Relaxed structures from a DFT study of EtOH adsorbed on dried amorphous SiO2, with strained, exposed Si and 1.4 free OH per nm²

They can include metastable forms and reference structures, such as a clean host or a free molecule. Learned potentials proposed many of the starting structures, and made any amorphous part.

A slab (C2H14O59Si29), relaxed in r2SCAN+rVV10 with the first 34 atoms held:
104
Lattice="12.0481 0 0 -0.1842 12.0409 0 0 0 31" pbc="T T F"
H 6.495 8.504 5
H 1.397 2.37 5.221
H 5.891 4.253 5.189
H 11.44 11.547 5.236
O 0.269 11.591 5.618
O 0.771 2.226 5.933
O 8.161 3.645 6.092
H 10.633 4.226 6.212
Si 6.606 3.958 6.436
Si 6.571 8.685 6.449
Si 0.771 0.764 6.654
O 7.192 10.182 6.744
H 2.94 4.14 6.884
Si 9.444 3.98 7.027
O 5.941 2.668 7.147
O 7.549 7.546 7.092
O 5.076 8.57 7.086
O 2.237 0.405 7.21
O 6.488 5.182 7.481
O 9.145 0.083 7.704
O 11.695 0.874 7.784
O 9.067 5.368 7.81
O 3.884 10.753 7.875
O 9.703 2.679 7.951
Si 7.654 6.183 7.968
Si 7.948 10.878 8
Si 3.326 0.06 8.346
Si 10.2 1.178 8.301
Si 4.285 9.267 8.312
O 8.806 9.659 8.647
O 2.967 8.441 8.835
O 6.863 11.426 9.101
O 5.329 9.28 9.562
O 2.308 11.819 9.685
Si 2.991 4.279 8.364
O 3.061 5.873 8.538
Si 5.355 2.497 8.63
O 4.485 1.14 8.657
O 4.355 3.693 9.015
O 1.765 3.611 9.218
O 7.379 6.417 9.545
O 6.666 2.612 9.561
Si 2.869 7.04 9.609
O 10.41 1.046 9.879
Si 9.162 9.516 10.246
O 1.419 6.802 10.301
O 10.64 10.069 10.569
O 9.191 3.202 10.69
O 4.111 7.118 10.663
Si 7.112 11.613 10.689
Si 7.711 2.538 10.77
Si 1.366 3.284 10.77
O 9.027 7.994 10.772
O 11.816 3.088 10.876
O 8.07 0.966 10.966
Si 10.468 2.209 11.006
Si 7.737 7.032 10.995
Si 5.051 8.425 10.954
O 8.068 10.38 11.08
Si 2.042 0.272 11.166
O 2.104 1.91 11.259
O 6.468 7.909 11.52
O 0.332 11.864 11.47
O 1.764 4.599 11.685
O 5.842 11.793 11.684
Si 1.202 6.139 11.767
Si 11.349 10.678 11.9
O 4.29 9.362 12.02
O 6.997 3.117 12.074
O 8.057 5.921 12.122
O 11.731 6.105 12.345
O 2.834 11.626 12.271
O 10.377 1.464 12.416
O 0.265 9.49 12.474
O 1.953 7.238 12.736
Si 3.617 10.421 13.037
O 10.198 11.147 12.953
Si 6.296 0.033 13.307
Si 9.415 0.47 13.377
Si 1.205 8.549 13.393
O 7.719 11.69 13.492
Si 7.364 2.744 13.611
Si 8.198 5.73 13.74
H 0.502 0.932 13.834
O 6.168 1.585 13.878
Si 11.366 6.343 13.932
O 2.458 9.541 13.877
O 4.859 11.136 13.895
O 8.695 1.935 13.985
O 9.765 6.121 14.096
O 7.646 4.253 14.224
H 7.346 7.689 14.39
O 0.066 7.785 14.354
O 7.239 6.75 14.557
C 0.532 0.875 14.922
O -0.023 5.195 14.884
O 10.163 0.437 15.049
H 11.372 10.998 15.032
H 1.506 0.487 15.224
H 0.866 5.372 15.195
H 0.427 1.885 15.323
H 9.955 1.309 15.424
C 11.319 12.002 15.441
H 11.292 11.948 16.529

A slab (C2H14O59Si29), relaxed in r2SCAN+rVV10 with the first 34 atoms held:
104
Lattice="12.0481 0 0 -0.1842 12.0409 0 0 0 31" pbc="T T F"
H 6.495 8.504 5
H 1.397 2.37 5.221
H 5.891 4.253 5.189
H 11.44 11.547 5.236
O 0.269 11.591 5.618
O 0.771 2.226 5.933
O 8.161 3.645 6.092
H 10.633 4.226 6.212
Si 6.606 3.958 6.436
Si 6.571 8.685 6.449
Si 0.771 0.764 6.654
O 7.192 10.182 6.744
H 2.94 4.14 6.884
Si 9.444 3.98 7.027
O 5.941 2.668 7.147
O 7.549 7.546 7.092
O 5.076 8.57 7.086
O 2.237 0.405 7.21
O 6.488 5.182 7.481
O 9.145 0.083 7.704
O 11.695 0.874 7.784
O 9.067 5.368 7.81
O 3.884 10.753 7.875
O 9.703 2.679 7.951
Si 7.654 6.183 7.968
Si 7.948 10.878 8
Si 3.326 0.06 8.346
Si 10.2 1.178 8.301
Si 4.285 9.267 8.312
O 8.806 9.659 8.647
O 2.967 8.441 8.835
O 6.863 11.426 9.101
O 5.329 9.28 9.562
O 2.308 11.819 9.685
Si 2.99 4.278 8.364
O 3.058 5.873 8.538
Si 5.355 2.497 8.63
O 4.484 1.141 8.657
O 4.355 3.694 9.015
O 1.765 3.608 9.217
O 7.378 6.418 9.545
O 6.668 2.613 9.558
Si 2.865 7.04 9.608
O 10.414 1.05 9.879
Si 9.159 9.515 10.248
O 1.415 6.803 10.3
O 10.637 10.067 10.573
O 9.191 3.204 10.688
O 4.104 7.119 10.664
Si 7.112 11.615 10.689
Si 7.712 2.538 10.766
Si 1.367 3.285 10.77
O 9.022 7.993 10.772
O 11.817 3.093 10.876
O 8.073 0.966 10.96
Si 10.469 2.212 11.006
Si 7.737 7.028 10.998
Si 5.049 8.424 10.951
O 8.062 10.378 11.08
Si 2.039 0.271 11.165
O 2.103 1.909 11.259
O 6.455 7.887 11.526
O 0.331 11.862 11.468
O 1.77 4.6 11.682
O 5.84 11.799 11.682
Si 1.204 6.138 11.766
Si 11.346 10.679 11.903
O 4.294 9.36 12.024
O 6.994 3.114 12.068
O 8.057 5.907 12.117
O 2.832 11.623 12.269
O 10.378 1.472 12.418
O 11.736 6.1 12.35
O 0.263 9.492 12.48
O 1.956 7.239 12.734
Si 3.618 10.423 13.036
O 10.197 11.156 12.952
Si 6.296 0.037 13.305
Si 9.414 0.478 13.377
Si 1.205 8.549 13.394
O 7.719 11.705 13.483
Si 7.361 2.749 13.607
Si 8.226 5.736 13.734
H 0.51 0.873 13.86
O 6.165 1.59 13.878
Si 11.382 6.331 13.941
O 2.462 9.538 13.877
O 4.857 11.142 13.893
O 8.696 1.948 13.984
O 9.789 6.07 14.111
O 7.624 4.266 14.213
H 6.488 7.012 14.307
O 0.074 7.779 14.358
O 7.409 6.884 14.537
C 0.531 0.814 14.947
O 0.018 5.192 14.887
O 10.152 0.441 15.05
H 11.319 10.964 15.053
H 0.896 5.396 15.212
H 1.492 0.399 15.256
H 0.451 1.827 15.348
H 9.954 1.313 15.428
C 11.29 11.971 15.459
H 11.25 11.922 16.546

A slab (C2H14O59Si29), relaxed in r2SCAN+rVV10 with the first 34 atoms held:
104
Lattice="12.0481 0 0 -0.1842 12.0409 0 0 0 31" pbc="T T F"
H 6.495 8.504 5
H 1.397 2.37 5.221
H 5.891 4.253 5.189
H 11.44 11.547 5.236
O 0.269 11.591 5.618
O 0.771 2.226 5.933
O 8.161 3.645 6.092
H 10.633 4.226 6.212
Si 6.606 3.958 6.436
Si 6.571 8.685 6.449
Si 0.771 0.764 6.654
O 7.192 10.182 6.744
H 2.94 4.14 6.884
Si 9.444 3.98 7.027
O 5.941 2.668 7.147
O 7.549 7.546 7.092
O 5.076 8.57 7.086
O 2.237 0.405 7.21
O 6.488 5.182 7.481
O 9.145 0.083 7.704
O 11.695 0.874 7.784
O 9.067 5.368 7.81
O 3.884 10.753 7.875
O 9.703 2.679 7.951
Si 7.654 6.183 7.968
Si 7.948 10.878 8
Si 3.326 0.06 8.346
Si 10.2 1.178 8.301
Si 4.285 9.267 8.312
O 8.806 9.659 8.647
O 2.967 8.441 8.835
O 6.863 11.426 9.101
O 5.329 9.28 9.562
O 2.308 11.819 9.685
Si 2.992 4.28 8.363
O 3.07 5.874 8.532
Si 5.355 2.496 8.63
O 4.486 1.14 8.656
O 4.354 3.691 9.016
O 1.763 3.616 9.216
O 7.379 6.417 9.546
O 6.665 2.612 9.564
Si 2.868 7.038 9.604
O 10.416 1.048 9.881
Si 9.158 9.513 10.247
O 1.416 6.793 10.287
O 10.638 10.065 10.565
O 9.194 3.201 10.684
O 4.104 7.119 10.664
Si 7.111 11.613 10.689
Si 7.716 2.534 10.766
Si 1.368 3.29 10.768
O 9.021 7.992 10.774
O 11.818 3.091 10.883
O 8.078 0.962 10.959
Si 10.47 2.209 11.008
Si 7.733 7.03 10.999
Si 5.046 8.425 10.952
O 8.061 10.376 11.079
Si 2.037 0.276 11.163
O 2.106 1.914 11.254
O 6.454 7.894 11.523
O 0.325 11.875 11.462
O 1.762 4.603 11.685
O 5.834 11.805 11.675
Si 1.202 6.145 11.76
Si 11.346 10.684 11.891
O 4.288 9.364 12.019
O 7.011 3.106 12.077
O 8.046 5.908 12.12
O 11.725 6.117 12.324
O 2.824 11.626 12.27
O 10.372 1.484 12.431
O 0.264 9.509 12.482
O 1.948 7.256 12.715
O 10.188 11.16 12.931
Si 3.611 10.424 13.034
Si 6.287 0.039 13.299
Si 9.405 0.472 13.375
Si 1.202 8.553 13.391
O 7.71 11.705 13.47
Si 7.37 2.741 13.618
Si 8.219 5.737 13.736
O 6.168 1.589 13.882
Si 11.382 6.35 13.918
O 2.458 9.542 13.879
O 4.851 11.146 13.888
H 0.545 0.578 14.03
O 8.702 1.937 14.016
O 9.784 6.082 14.099
O 7.636 4.26 14.219
O 0.056 7.79 14.343
H 6.449 6.892 14.455
O 7.402 6.872 14.555
H 11.809 4.369 14.807
O 0.114 5.26 14.846
C 0.515 0.438 15.112
O 10.108 0.353 15.057
H 11.088 10.731 15.073
H 1.216 11.914 15.41
H 9.908 1.179 15.52
C 11.148 11.718 15.521
H 0.564 1.417 15.594
H 11.037 11.632 16.601

A slab (C2H14O59Si29), relaxed in r2SCAN+rVV10 with the first 34 atoms held:
104
Lattice="12.0481 0 0 -0.1842 12.0409 0 0 0 31" pbc="T T F"
H 6.495 8.504 5
H 1.397 2.37 5.221
H 5.891 4.253 5.189
H 11.44 11.547 5.236
O 0.269 11.591 5.618
O 0.771 2.226 5.933
O 8.161 3.645 6.092
H 10.633 4.226 6.212
Si 6.606 3.958 6.436
Si 6.571 8.685 6.449
Si 0.771 0.764 6.654
O 7.192 10.182 6.744
H 2.94 4.14 6.884
Si 9.444 3.98 7.027
O 5.941 2.668 7.147
O 7.549 7.546 7.092
O 5.076 8.57 7.086
O 2.237 0.405 7.21
O 6.488 5.182 7.481
O 9.145 0.083 7.704
O 11.695 0.874 7.784
O 9.067 5.368 7.81
O 3.884 10.753 7.875
O 9.703 2.679 7.951
Si 7.654 6.183 7.968
Si 7.948 10.878 8
Si 3.326 0.06 8.346
Si 10.2 1.178 8.301
Si 4.285 9.267 8.312
O 8.806 9.659 8.647
O 2.967 8.441 8.835
O 6.863 11.426 9.101
O 5.329 9.28 9.562
O 2.308 11.819 9.685
Si 2.991 4.28 8.364
O 3.071 5.874 8.533
Si 5.355 2.496 8.631
O 4.486 1.139 8.656
O 4.354 3.691 9.015
O 1.763 3.616 9.218
O 7.374 6.42 9.543
O 6.664 2.613 9.568
Si 2.871 7.038 9.607
O 10.412 1.044 9.881
Si 9.162 9.515 10.245
O 1.421 6.793 10.292
O 10.641 10.067 10.563
O 9.195 3.199 10.687
O 4.111 7.119 10.662
Si 7.111 11.613 10.689
Si 7.715 2.536 10.771
Si 1.368 3.289 10.77
O 9.024 7.994 10.772
O 11.817 3.084 10.882
O 8.075 0.963 10.964
Si 10.47 2.205 11.009
Si 7.733 7.034 10.992
Si 5.048 8.427 10.954
O 8.066 10.378 11.079
Si 2.04 0.276 11.164
O 2.108 1.914 11.255
O 6.466 7.912 11.523
O 0.327 11.875 11.464
O 1.757 4.601 11.687
O 5.837 11.801 11.678
Si 1.2 6.144 11.765
Si 11.35 10.683 11.89
O 4.288 9.366 12.019
O 7.016 3.11 12.085
O 8.048 5.917 12.114
O 11.721 6.117 12.325
O 2.828 11.628 12.271
O 10.372 1.475 12.43
O 0.267 9.505 12.477
O 1.946 7.254 12.719
O 10.19 11.151 12.934
Si 3.611 10.422 13.037
Si 6.289 0.036 13.302
Si 9.408 0.464 13.378
Si 1.202 8.552 13.393
O 7.712 11.691 13.479
Si 7.376 2.739 13.624
Si 8.189 5.734 13.732
O 6.174 1.585 13.883
Si 11.363 6.36 13.914
O 2.454 9.545 13.879
O 4.854 11.141 13.891
H 0.537 0.663 13.996
O 8.704 1.925 14.018
O 9.756 6.131 14.084
O 7.666 4.25 14.229
H 7.253 7.678 14.314
O 0.048 7.795 14.341
O 7.221 6.747 14.544
H 11.74 4.38 14.829
O 0.066 5.263 14.855
O 10.119 0.349 15.061
C 0.522 0.533 15.079
H 11.167 10.773 15.062
H 1.433 0.012 15.376
H 9.916 1.181 15.513
C 11.193 11.763 15.507
H 0.529 1.518 15.552
H 11.101 11.676 16.589

A slab (C2H14O59Si29), relaxed in r2SCAN+rVV10 with the first 34 atoms held:
104
Lattice="12.0481 0 0 -0.1842 12.0409 0 0 0 31" pbc="T T F"
H 6.495 8.504 5
H 1.397 2.37 5.221
H 5.891 4.253 5.189
H 11.44 11.547 5.236
O 0.269 11.591 5.618
O 0.771 2.226 5.933
O 8.161 3.645 6.092
H 10.633 4.226 6.212
Si 6.606 3.958 6.436
Si 6.571 8.685 6.449
Si 0.771 0.764 6.654
O 7.192 10.182 6.744
H 2.94 4.14 6.884
Si 9.444 3.98 7.027
O 5.941 2.668 7.147
O 7.549 7.546 7.092
O 5.076 8.57 7.086
O 2.237 0.405 7.21
O 6.488 5.182 7.481
O 9.145 0.083 7.704
O 11.695 0.874 7.784
O 9.067 5.368 7.81
O 3.884 10.753 7.875
O 9.703 2.679 7.951
Si 7.654 6.183 7.968
Si 7.948 10.878 8
Si 3.326 0.06 8.346
Si 10.2 1.178 8.301
Si 4.285 9.267 8.312
O 8.806 9.659 8.647
O 2.967 8.441 8.835
O 6.863 11.426 9.101
O 5.329 9.28 9.562
O 2.308 11.819 9.685
Si 3.062 4.284 8.363
O 3.152 5.878 8.519
O 4.481 1.132 8.639
Si 5.377 2.456 8.632
O 4.429 3.688 9.03
O 1.836 3.625 9.207
O 7.369 6.401 9.547
O 6.693 2.366 9.578
Si 2.87 7.029 9.59
O 10.382 1.059 9.877
O 1.397 6.762 10.21
Si 9.113 9.49 10.256
O 9.143 3.205 10.585
O 10.553 10.108 10.615
O 11.815 3.183 10.724
O 4.084 7.119 10.672
Si 7.04 11.567 10.706
Si 7.719 2.483 10.792
Si 1.385 3.328 10.751
O 8.998 7.97 10.777
Si 10.49 2.308 10.906
Si 7.705 7.005 11.011
Si 5.023 8.423 10.959
Si 1.986 0.289 11.145
O 7.965 10.312 11.078
O 8.154 0.875 11.186
O 2.069 1.924 11.224
O 0.259 11.913 11.427
O 6.436 7.891 11.519
O 5.729 11.885 11.599
O 1.765 4.638 11.659
Si 1.153 6.167 11.709
Si 11.264 10.767 11.923
O 4.254 9.383 11.998
O 6.989 3.077 12.065
O 8.017 5.889 12.133
O 10.35 1.634 12.342
O 11.675 6.101 12.256
O 2.743 11.618 12.255
O 1.851 7.342 12.615
O 0.124 9.606 12.589
Si 9.127 0.55 12.926
O 10.048 11.335 12.887
Si 3.518 10.406 13.017
Si 6.156 0.049 13.263
Si 1.093 8.574 13.394
O 7.553 11.653 13.375
H 11.602 2.284 13.482
Si 7.319 2.708 13.624
H 3.006 2.364 13.761
O 0.369 2.701 13.809
Si 8.206 5.686 13.754
O 6.085 1.596 13.866
O 8.64 1.817 13.906
Si 11.382 6.273 13.882
O 2.38 9.537 13.856
O 4.75 11.157 13.852
H 1.104 0.78 14.068
O 9.771 6.051 14.072
O 7.648 4.193 14.218
O -0.014 7.75 14.31
H 0.179 4.252 14.438
C 1.115 1.749 14.583
O 7.255 6.684 14.597
C 2.527 2.257 14.735
O 0.161 5.195 14.73
H 7.511 7.606 14.668
H 2.53 3.229 15.23
H 3.118 1.561 15.334
H 0.637 1.614 15.56

A slab (H8O58Si29), relaxed in r2SCAN+rVV10 with the first 34 atoms held:
95
Lattice="12.0481 0 0 -0.1842 12.0409 0 0 0 27" pbc="T T F"
H 6.495 8.504 5
H 1.397 2.37 5.221
H 5.891 4.253 5.189
H 11.44 11.547 5.236
O 0.269 11.591 5.618
O 0.771 2.226 5.933
O 8.161 3.645 6.092
H 10.633 4.226 6.212
Si 6.606 3.958 6.436
Si 6.571 8.685 6.449
Si 0.771 0.764 6.654
O 7.192 10.182 6.744
H 2.94 4.14 6.884
Si 9.444 3.98 7.027
O 5.941 2.668 7.147
O 7.549 7.546 7.092
O 5.076 8.57 7.086
O 2.237 0.405 7.21
O 6.488 5.182 7.481
O 9.145 0.083 7.704
O 11.695 0.874 7.784
O 9.067 5.368 7.81
O 3.884 10.753 7.875
O 9.703 2.679 7.951
Si 7.654 6.183 7.968
Si 7.948 10.878 8
Si 3.326 0.06 8.346
Si 10.2 1.178 8.301
Si 4.285 9.267 8.312
O 8.806 9.659 8.647
O 2.967 8.441 8.835
O 6.863 11.426 9.101
O 5.329 9.28 9.562
O 2.308 11.819 9.685
Si 2.979 4.293 8.356
O 3.065 5.886 8.526
Si 5.342 2.506 8.634
O 4.484 1.142 8.652
O 4.336 3.698 9.005
O 1.747 3.639 9.209
O 6.595 2.643 9.645
O 7.391 6.404 9.551
Si 2.863 7.042 9.606
O 10.463 1.075 9.869
O 1.407 6.805 10.283
Si 9.111 9.526 10.276
O 9.171 3.242 10.545
O 4.099 7.122 10.667
O 10.526 10.164 10.726
Si 7.07 11.622 10.682
Si 7.735 2.517 10.759
Si 1.37 3.32 10.767
O 9.016 7.995 10.784
O 8.114 0.937 10.862
Si 10.458 2.294 10.924
O 11.811 3.156 10.877
Si 7.741 7.005 11.012
Si 5.053 8.419 10.955
O 7.955 10.337 11.084
Si 2.03 0.292 11.163
O 2.093 1.931 11.231
O 6.458 7.87 11.525
O 0.316 11.906 11.499
O 5.792 11.92 11.645
O 1.784 4.628 11.679
Si 1.205 6.166 11.764
O 4.316 9.385 12.012
Si 11.336 10.756 12.01
O 8.071 5.892 12.141
O 7.214 2.974 12.191
O 10.217 1.582 12.333
O 2.828 11.636 12.254
O 11.743 6.119 12.353
O 0.22 9.546 12.559
O 1.946 7.297 12.699
Si 3.612 10.435 13.022
O 10.255 11.32 13.143
Si 9.331 0.517 13.227
Si 6.262 0.077 13.279
O 7.694 11.705 13.32
Si 1.202 8.578 13.417
Si 7.534 2.648 13.752
Si 8.259 5.686 13.762
O 2.472 9.558 13.867
O 4.857 11.167 13.865
O 6.254 1.574 13.984
Si 11.402 6.347 13.951
O 9.796 6.159 14.098
O 8.815 1.74 14.238
O 7.842 4.169 14.277
O 0.101 7.78 14.379
H 7.285 7.573 14.463
O 7.231 6.624 14.588
O 0.001 5.179 14.87
H 0.839 5.359 15.298
